Relaxed structures from a DFT study of CH3NC(CH3)NCH adsorbed on Ir(111)

They can include metastable forms and reference structures, such as a clean host or a free molecule. Learned potentials proposed many of the starting structures, and made any amorphous part.

A slab (C4H7Ir96N2), relaxed in rev-vdW-DF2 with the first 64 atoms held:
109
Lattice="10.9144 0 0 -5.4572 9.4522 0 0 0 30" pbc="T T F"
Ir 1.364 0.788 6
Ir 4.093 0.788 6
Ir 6.822 0.788 6
Ir 9.55 0.788 6
Ir 0 3.151 6
Ir 2.729 3.151 6
Ir 5.457 3.151 6
Ir 8.186 3.151 6
Ir -1.364 5.514 6
Ir 1.364 5.514 6
Ir 4.093 5.514 6
Ir 6.822 5.514 6
Ir -2.729 7.877 6
Ir 0 7.877 6
Ir 2.729 7.877 6
Ir 5.457 7.877 6
Ir 0 0 8.228
Ir 2.729 0 8.228
Ir 5.457 0 8.228
Ir 8.186 0 8.228
Ir -1.364 2.363 8.228
Ir 1.364 2.363 8.228
Ir 4.093 2.363 8.228
Ir 6.822 2.363 8.228
Ir -2.729 4.726 8.228
Ir 0 4.726 8.228
Ir 2.729 4.726 8.228
Ir 5.457 4.726 8.228
Ir -4.093 7.089 8.228
Ir -1.364 7.089 8.228
Ir 1.364 7.089 8.228
Ir 4.093 7.089 8.228
Ir 0 1.575 10.456
Ir 2.729 1.575 10.456
Ir 5.457 1.575 10.456
Ir 8.186 1.575 10.456
Ir -1.364 3.938 10.456
Ir 1.364 3.938 10.456
Ir 4.093 3.938 10.456
Ir 6.822 3.938 10.456
Ir -2.729 6.301 10.456
Ir 0 6.301 10.456
Ir 2.729 6.301 10.456
Ir 5.457 6.301 10.456
Ir -4.093 8.665 10.456
Ir -1.364 8.665 10.456
Ir 1.364 8.665 10.456
Ir 4.093 8.665 10.456
Ir 1.364 0.788 12.684
Ir 4.093 0.788 12.684
Ir 6.822 0.788 12.684
Ir 9.55 0.788 12.684
Ir 0 3.151 12.684
Ir 2.729 3.151 12.684
Ir 5.457 3.151 12.684
Ir 8.186 3.151 12.684
Ir -1.364 5.514 12.684
Ir 1.364 5.514 12.684
Ir 4.093 5.514 12.684
Ir 6.822 5.514 12.684
Ir -2.729 7.877 12.684
Ir 0 7.877 12.684
Ir 2.729 7.877 12.684
Ir 5.457 7.877 12.684
Ir -1.357 2.375 14.912
Ir 1.368 2.369 14.902
Ir 4.094 2.361 14.896
Ir 6.829 2.364 14.895
Ir -2.72 4.741 14.917
Ir 0.003 4.722 14.898
Ir 2.72 4.715 14.9
Ir 5.463 4.719 14.905
Ir -4.074 7.075 14.925
Ir -1.366 7.077 14.916
Ir 1.351 7.067 14.922
Ir 4.089 7.076 14.894
Ir -2.728 9.449 14.899
Ir 0 9.444 14.893
Ir 2.726 9.443 14.892
Ir 5.458 9.446 14.888
Ir 0.012 1.507 17.064
Ir 8.18 1.546 17.08
Ir 2.745 1.568 17.087
Ir 5.471 1.572 17.083
Ir -1.349 3.836 17.145
Ir 4.097 3.927 17.084
Ir 6.836 3.91 17.076
Ir 0 6.342 17.129
Ir 2.756 6.294 17.075
Ir 5.443 6.284 17.075
Ir 4.096 8.644 17.078
Ir -4.096 8.668 17.073
Ir -1.361 8.705 17.07
Ir 1.375 8.664 17.076
Ir 1.394 3.922 17.202
Ir -2.746 6.328 17.199
C 0.096 4.144 18.745
N -0.359 5.452 18.922
N -2.475 6.292 19.258
H 0.033 3.462 19.606
C -1.391 5.777 19.782
H -3.779 7.832 19.804
H 6.462 6.196 19.955
C -3.545 6.8 20.113
C -1.193 5.495 21.242
H -3.269 6.791 21.175
H -0.272 4.918 21.384
H -2.039 4.938 21.668
H -1.083 6.436 21.805

A slab (C4H7Ir96N2), relaxed in rev-vdW-DF2 with the first 64 atoms held:
109
Lattice="10.9144 0 0 -5.4572 9.4522 0 0 0 30" pbc="T T F"
Ir 1.364 0.788 6
Ir 4.093 0.788 6
Ir 6.822 0.788 6
Ir 9.55 0.788 6
Ir 0 3.151 6
Ir 2.729 3.151 6
Ir 5.457 3.151 6
Ir 8.186 3.151 6
Ir -1.364 5.514 6
Ir 1.364 5.514 6
Ir 4.093 5.514 6
Ir 6.822 5.514 6
Ir -2.729 7.877 6
Ir 0 7.877 6
Ir 2.729 7.877 6
Ir 5.457 7.877 6
Ir 0 0 8.228
Ir 2.729 0 8.228
Ir 5.457 0 8.228
Ir 8.186 0 8.228
Ir -1.364 2.363 8.228
Ir 1.364 2.363 8.228
Ir 4.093 2.363 8.228
Ir 6.822 2.363 8.228
Ir -2.729 4.726 8.228
Ir 0 4.726 8.228
Ir 2.729 4.726 8.228
Ir 5.457 4.726 8.228
Ir -4.093 7.089 8.228
Ir -1.364 7.089 8.228
Ir 1.364 7.089 8.228
Ir 4.093 7.089 8.228
Ir 0 1.575 10.456
Ir 2.729 1.575 10.456
Ir 5.457 1.575 10.456
Ir 8.186 1.575 10.456
Ir -1.364 3.938 10.456
Ir 1.364 3.938 10.456
Ir 4.093 3.938 10.456
Ir 6.822 3.938 10.456
Ir -2.729 6.301 10.456
Ir 0 6.301 10.456
Ir 2.729 6.301 10.456
Ir 5.457 6.301 10.456
Ir -4.093 8.665 10.456
Ir -1.364 8.665 10.456
Ir 1.364 8.665 10.456
Ir 4.093 8.665 10.456
Ir 1.364 0.788 12.684
Ir 4.093 0.788 12.684
Ir 6.822 0.788 12.684
Ir 9.55 0.788 12.684
Ir 0 3.151 12.684
Ir 2.729 3.151 12.684
Ir 5.457 3.151 12.684
Ir 8.186 3.151 12.684
Ir -1.364 5.514 12.684
Ir 1.364 5.514 12.684
Ir 4.093 5.514 12.684
Ir 6.822 5.514 12.684
Ir -2.729 7.877 12.684
Ir 0 7.877 12.684
Ir 2.729 7.877 12.684
Ir 5.457 7.877 12.684
Ir 8.192 0.003 14.89
Ir -1.361 2.367 14.898
Ir 1.369 2.356 14.897
Ir 4.09 2.364 14.901
Ir 6.821 2.373 14.887
Ir 0.004 4.729 14.892
Ir 2.737 4.729 14.896
Ir 5.464 4.737 14.909
Ir -2.723 4.751 14.923
Ir -4.09 7.087 14.89
Ir -1.363 7.099 14.915
Ir 1.366 7.09 14.899
Ir 4.104 7.086 14.902
Ir -5.424 9.437 14.93
Ir -2.715 9.44 14.917
Ir -0.014 9.446 14.919
Ir 0 1.596 17.084
Ir 2.727 1.587 17.08
Ir 5.467 1.599 17.071
Ir 8.184 1.584 17.075
Ir -1.347 3.93 17.081
Ir 1.38 3.928 17.081
Ir 4.1 3.939 17.081
Ir 6.832 3.92 17.078
Ir -2.69 6.265 17.121
Ir 0.047 6.274 17.076
Ir 2.724 6.291 17.086
Ir 1.388 8.668 17.072
Ir 4.039 8.696 17.064
Ir 5.431 6.274 17.188
Ir -4.158 8.685 17.189
Ir -1.29 8.675 17.191
N -3.365 7.317 18.784
C 6.156 7.311 18.753
N -1.491 8.529 19.247
H 5.617 7.665 19.641
C -2.538 7.915 19.73
H 5.023 0.753 19.913
H 0.493 8.692 19.881
C -0.492 9.125 20.123
C -2.892 7.788 21.18
H -0.719 8.966 21.185
H -3.784 7.163 21.297
H -3.088 8.774 21.628
H -2.073 7.317 21.742

A slab (C4H7Ir96N2), relaxed in rev-vdW-DF2 with the first 64 atoms held:
109
Lattice="10.9144 0 0 -5.4572 9.4522 0 0 0 30" pbc="T T F"
Ir 1.364 0.788 6
Ir 4.093 0.788 6
Ir 6.822 0.788 6
Ir 9.55 0.788 6
Ir 0 3.151 6
Ir 2.729 3.151 6
Ir 5.457 3.151 6
Ir 8.186 3.151 6
Ir -1.364 5.514 6
Ir 1.364 5.514 6
Ir 4.093 5.514 6
Ir 6.822 5.514 6
Ir -2.729 7.877 6
Ir 0 7.877 6
Ir 2.729 7.877 6
Ir 5.457 7.877 6
Ir 0 0 8.228
Ir 2.729 0 8.228
Ir 5.457 0 8.228
Ir 8.186 0 8.228
Ir -1.364 2.363 8.228
Ir 1.364 2.363 8.228
Ir 4.093 2.363 8.228
Ir 6.822 2.363 8.228
Ir -2.729 4.726 8.228
Ir 0 4.726 8.228
Ir 2.729 4.726 8.228
Ir 5.457 4.726 8.228
Ir -4.093 7.089 8.228
Ir -1.364 7.089 8.228
Ir 1.364 7.089 8.228
Ir 4.093 7.089 8.228
Ir 0 1.575 10.456
Ir 2.729 1.575 10.456
Ir 5.457 1.575 10.456
Ir 8.186 1.575 10.456
Ir -1.364 3.938 10.456
Ir 1.364 3.938 10.456
Ir 4.093 3.938 10.456
Ir 6.822 3.938 10.456
Ir -2.729 6.301 10.456
Ir 0 6.301 10.456
Ir 2.729 6.301 10.456
Ir 5.457 6.301 10.456
Ir -4.093 8.665 10.456
Ir -1.364 8.665 10.456
Ir 1.364 8.665 10.456
Ir 4.093 8.665 10.456
Ir 1.364 0.788 12.684
Ir 4.093 0.788 12.684
Ir 6.822 0.788 12.684
Ir 9.55 0.788 12.684
Ir 0 3.151 12.684
Ir 2.729 3.151 12.684
Ir 5.457 3.151 12.684
Ir 8.186 3.151 12.684
Ir -1.364 5.514 12.684
Ir 1.364 5.514 12.684
Ir 4.093 5.514 12.684
Ir 6.822 5.514 12.684
Ir -2.729 7.877 12.684
Ir 0 7.877 12.684
Ir 2.729 7.877 12.684
Ir 5.457 7.877 12.684
Ir 5.443 0.006 14.91
Ir -1.359 2.357 14.897
Ir 1.375 2.359 14.909
Ir 4.089 2.372 14.905
Ir 6.813 2.36 14.893
Ir -2.723 4.722 14.9
Ir 0.014 4.726 14.903
Ir 2.743 4.735 14.93
Ir 5.455 4.712 14.891
Ir -4.068 7.092 14.899
Ir -1.356 7.097 14.898
Ir 1.366 7.092 14.892
Ir 4.098 7.082 14.886
Ir -5.44 9.44 14.924
Ir 2.728 9.448 14.891
Ir -2.752 9.436 14.956
Ir 5.525 6.29 16.985
Ir 4.043 8.703 17.041
Ir 0.007 1.573 17.089
Ir 2.739 1.594 17.096
Ir 5.455 1.591 17.084
Ir 8.181 1.573 17.079
Ir -1.35 3.924 17.077
Ir 1.344 3.914 17.094
Ir 6.858 3.906 17.074
Ir -2.664 6.273 17.069
Ir 0.022 6.298 17.085
Ir -1.351 8.658 17.094
Ir 1.367 8.661 17.077
Ir 2.725 6.288 17.199
Ir 4.102 3.975 17.271
Ir -4.127 8.62 17.268
C 3.882 5.489 18.788
N 5.04 6.289 18.906
N -4.554 8.161 19.284
H 3.361 5.196 19.713
C 5.479 7.251 19.736
H 2.408 0.04 19.86
C -4.005 9.119 20.246
H 0.775 0.531 20.363
C 4.964 7.274 21.146
H -3.832 8.655 21.228
H 4.153 6.547 21.261
H 4.581 8.272 21.406
H 5.757 7.018 21.865

A slab (C4H7Ir96N2), relaxed in rev-vdW-DF2 with the first 64 atoms held:
109
Lattice="10.9144 0 0 -5.4572 9.4522 0 0 0 30" pbc="T T F"
Ir 1.364 0.788 6
Ir 4.093 0.788 6
Ir 6.822 0.788 6
Ir 9.55 0.788 6
Ir 0 3.151 6
Ir 2.729 3.151 6
Ir 5.457 3.151 6
Ir 8.186 3.151 6
Ir -1.364 5.514 6
Ir 1.364 5.514 6
Ir 4.093 5.514 6
Ir 6.822 5.514 6
Ir -2.729 7.877 6
Ir 0 7.877 6
Ir 2.729 7.877 6
Ir 5.457 7.877 6
Ir 0 0 8.228
Ir 2.729 0 8.228
Ir 5.457 0 8.228
Ir 8.186 0 8.228
Ir -1.364 2.363 8.228
Ir 1.364 2.363 8.228
Ir 4.093 2.363 8.228
Ir 6.822 2.363 8.228
Ir -2.729 4.726 8.228
Ir 0 4.726 8.228
Ir 2.729 4.726 8.228
Ir 5.457 4.726 8.228
Ir -4.093 7.089 8.228
Ir -1.364 7.089 8.228
Ir 1.364 7.089 8.228
Ir 4.093 7.089 8.228
Ir 0 1.575 10.456
Ir 2.729 1.575 10.456
Ir 5.457 1.575 10.456
Ir 8.186 1.575 10.456
Ir -1.364 3.938 10.456
Ir 1.364 3.938 10.456
Ir 4.093 3.938 10.456
Ir 6.822 3.938 10.456
Ir -2.729 6.301 10.456
Ir 0 6.301 10.456
Ir 2.729 6.301 10.456
Ir 5.457 6.301 10.456
Ir -4.093 8.665 10.456
Ir -1.364 8.665 10.456
Ir 1.364 8.665 10.456
Ir 4.093 8.665 10.456
Ir 1.364 0.788 12.684
Ir 4.093 0.788 12.684
Ir 6.822 0.788 12.684
Ir 9.55 0.788 12.684
Ir 0 3.151 12.684
Ir 2.729 3.151 12.684
Ir 5.457 3.151 12.684
Ir 8.186 3.151 12.684
Ir -1.364 5.514 12.684
Ir 1.364 5.514 12.684
Ir 4.093 5.514 12.684
Ir 6.822 5.514 12.684
Ir -2.729 7.877 12.684
Ir 0 7.877 12.684
Ir 2.729 7.877 12.684
Ir 5.457 7.877 12.684
Ir -0.001 0.007 14.904
Ir 2.726 0.002 14.895
Ir -1.354 2.375 14.906
Ir 1.365 2.39 14.93
Ir 4.097 2.36 14.892
Ir 6.839 2.363 14.893
Ir -2.714 4.724 14.905
Ir -0.001 4.728 14.928
Ir 2.728 4.725 14.894
Ir 5.466 4.729 14.898
Ir -4.09 7.086 14.9
Ir -1.366 7.085 14.889
Ir 1.364 7.076 14.906
Ir 4.071 7.072 14.937
Ir 0.006 9.445 14.896
Ir 2.737 9.448 14.905
Ir 0.022 1.564 17.082
Ir 2.753 1.554 17.077
Ir 5.48 1.56 17.075
Ir 8.206 1.567 17.079
Ir 4.173 3.899 17.06
Ir 6.844 3.929 17.078
Ir -2.723 6.311 17.073
Ir -0.016 6.338 17.136
Ir 5.486 6.297 17.082
Ir -4.082 8.659 17.078
Ir -1.355 8.666 17.071
Ir 1.383 8.687 17.076
Ir 4.104 8.655 17.085
Ir -1.347 3.935 17.212
Ir 1.442 3.928 17.151
Ir 2.755 6.267 17.183
N 1.841 5.207 18.786
C -1.062 4.139 19.205
C 0.568 5.891 19.15
H 3.505 4.155 19.558
H 1.537 7.788 19.621
H -1.637 3.442 19.835
N -0.32 4.981 19.803
C 2.646 4.734 19.929
C 0.767 7.117 20.034
H -0.179 7.67 20.107
H 3.019 5.593 20.506
H 2.019 4.095 20.57
H 1.058 6.807 21.051

A slab (C4H7Ir96N2), relaxed in rev-vdW-DF2 with the first 64 atoms held:
109
Lattice="10.9144 0 0 -5.4572 9.4522 0 0 0 30" pbc="T T F"
Ir 1.364 0.788 6
Ir 4.093 0.788 6
Ir 6.822 0.788 6
Ir 9.55 0.788 6
Ir 0 3.151 6
Ir 2.729 3.151 6
Ir 5.457 3.151 6
Ir 8.186 3.151 6
Ir -1.364 5.514 6
Ir 1.364 5.514 6
Ir 4.093 5.514 6
Ir 6.822 5.514 6
Ir -2.729 7.877 6
Ir 0 7.877 6
Ir 2.729 7.877 6
Ir 5.457 7.877 6
Ir 0 0 8.228
Ir 2.729 0 8.228
Ir 5.457 0 8.228
Ir 8.186 0 8.228
Ir -1.364 2.363 8.228
Ir 1.364 2.363 8.228
Ir 4.093 2.363 8.228
Ir 6.822 2.363 8.228
Ir -2.729 4.726 8.228
Ir 0 4.726 8.228
Ir 2.729 4.726 8.228
Ir 5.457 4.726 8.228
Ir -4.093 7.089 8.228
Ir -1.364 7.089 8.228
Ir 1.364 7.089 8.228
Ir 4.093 7.089 8.228
Ir 0 1.575 10.456
Ir 2.729 1.575 10.456
Ir 5.457 1.575 10.456
Ir 8.186 1.575 10.456
Ir -1.364 3.938 10.456
Ir 1.364 3.938 10.456
Ir 4.093 3.938 10.456
Ir 6.822 3.938 10.456
Ir -2.729 6.301 10.456
Ir 0 6.301 10.456
Ir 2.729 6.301 10.456
Ir 5.457 6.301 10.456
Ir -4.093 8.665 10.456
Ir -1.364 8.665 10.456
Ir 1.364 8.665 10.456
Ir 4.093 8.665 10.456
Ir 1.364 0.788 12.684
Ir 4.093 0.788 12.684
Ir 6.822 0.788 12.684
Ir 9.55 0.788 12.684
Ir 0 3.151 12.684
Ir 2.729 3.151 12.684
Ir 5.457 3.151 12.684
Ir 8.186 3.151 12.684
Ir -1.364 5.514 12.684
Ir 1.364 5.514 12.684
Ir 4.093 5.514 12.684
Ir 6.822 5.514 12.684
Ir -2.729 7.877 12.684
Ir 0 7.877 12.684
Ir 2.729 7.877 12.684
Ir 5.457 7.877 12.684
Ir 0.004 0.001 14.89
Ir 5.461 0.006 14.9
Ir 8.195 0.012 14.903
Ir -1.358 2.388 14.924
Ir 1.368 2.364 14.882
Ir 4.101 2.38 14.926
Ir 6.831 2.371 14.909
Ir -2.71 4.707 14.93
Ir -0.008 4.727 14.886
Ir 2.735 4.733 14.898
Ir -1.368 7.078 14.887
Ir 1.366 7.087 14.9
Ir 4.103 7.078 14.889
Ir 6.822 7.061 14.902
Ir -2.723 9.448 14.89
Ir 5.435 4.701 14.968
Ir 1.388 3.925 16.999
Ir 0.021 1.514 17.058
Ir 2.74 1.517 17.056
Ir 5.475 1.563 17.09
Ir 8.194 1.578 17.101
Ir 6.865 3.918 17.11
Ir -2.713 6.29 17.088
Ir -0.001 6.346 17.058
Ir 2.74 6.347 17.06
Ir 5.466 6.304 17.092
Ir -4.08 8.638 17.083
Ir -1.356 8.656 17.076
Ir 1.379 8.673 17.083
Ir 4.112 8.656 17.076
Ir 4.047 3.941 17.274
Ir -1.268 3.924 17.436
N 1.112 3.94 18.98
C -0.23 3.917 19.111
N 3.414 3.919 19.313
H 5.444 3.637 19.742
C 2.188 3.951 19.827
H -0.678 3.901 20.118
C 4.532 3.937 20.268
H 4.68 4.958 20.658
H 4.361 3.245 21.106
C 1.94 4 21.305
H 0.878 4.168 21.51
H 2.238 3.055 21.785
H 2.516 4.81 21.773
